Relaxed crystal structures

La2GeSe (P4/mmm), relaxed in r2SCAN+rVV10:
{"group": "P4/mmm", "cell": {"a": 4.365, "c": 6.151}, "sites": [["La", "1a", 0, 0, 0], ["La", "1d", 0.5, 0.5, 0.5], ["Ge", "1b", 0, 0, 0.5], ["Se", "1c", 0.5, 0.5, 0]]}

SrLa2GeSe2 (I4mm), relaxed in r2SCAN+rVV10:
{"group": "I4mm", "cell": {"a": 4.367, "c": 18.717}, "sites": [["La", "2a", 0, 0, 0], ["Se", "2a", 0, 0, 0.1698], ["Sr", "2a", 0, 0, 0.3368], ["Ge", "2a", 0, 0, 0.5071], ["La", "2a", 0, 0, 0.6636], ["Se", "2a", 0, 0, 0.8301]]}

AcGeSb (Cmcm), relaxed in r2SCAN+rVV10:
{"group": "Cmcm", "cell": {"a": 4.516, "b": 18.572, "c": 4.198}, "sites": [["Ac", "4c", 0, 0.1031, 0.25], ["Sb", "4c", 0, 0.7478, 0.25], ["Ge", "4c", 0, 0.4589, 0.25]]}

YGeSb (Cmcm), relaxed in r2SCAN+rVV10:
{"group": "Cmcm", "cell": {"a": 4.309, "b": 16.436, "c": 4.042}, "sites": [["Y", "4c", 0, 0.0998, 0.25], ["Sb", "4c", 0, 0.7477, 0.25], ["Ge", "4c", 0, 0.4508, 0.25]]}

La2Ge2Se (R-3m), relaxed in r2SCAN+rVV10:
{"group": "R-3m", "cell": {"a": 4.339, "c": 23.638}, "sites": [["Se", "3a", 0, 0, 0], ["La", "6c", 0, 0, 0.4123], ["Ge", "6c", 0, 0, 0.1727]]}

La2Ge2S (R-3m), relaxed in r2SCAN+rVV10:
{"group": "R-3m", "cell": {"a": 4.292, "c": 23.042}, "sites": [["S", "3a", 0, 0, 0], ["La", "6c", 0, 0, 0.409], ["Ge", "6c", 0, 0, 0.1731]]}

Y2Ge2Te (R-3m), relaxed in r2SCAN+rVV10:
{"group": "R-3m", "cell": {"a": 4.302, "c": 23.07}, "sites": [["Te", "3a", 0, 0, 0], ["Y", "6c", 0, 0, 0.4191], ["Ge", "6c", 0, 0, 0.174]]}

La2GeSiSe (R3m), relaxed in r2SCAN+rVV10:
{"group": "R3m", "cell": {"a": 4.249, "c": 23.971}, "sites": [["Se", "3a", 0, 0, 0], ["La", "3a", 0, 0, 0.4132], ["La", "3a", 0, 0, 0.5866], ["Ge", "3a", 0, 0, 0.1709], ["Si", "3a", 0, 0, 0.829]]}

La2GeSiTe (R3m), relaxed in r2SCAN+rVV10:
{"group": "R3m", "cell": {"a": 4.322, "c": 25.111}, "sites": [["Te", "3a", 0, 0, 0], ["La", "3a", 0, 0, 0.4184], ["La", "3a", 0, 0, 0.5817], ["Ge", "3a", 0, 0, 0.1705], ["Si", "3a", 0, 0, 0.8296]]}

La2Ge2Te (R-3m), relaxed in PBEsol:
{"group": "R-3m", "cell": {"a": 4.38, "c": 24.418}, "sites": [["Te", "3a", 0, 0, 0], ["La", "6c", 0, 0, 0.4169], ["Ge", "6c", 0, 0, 0.1718]]}
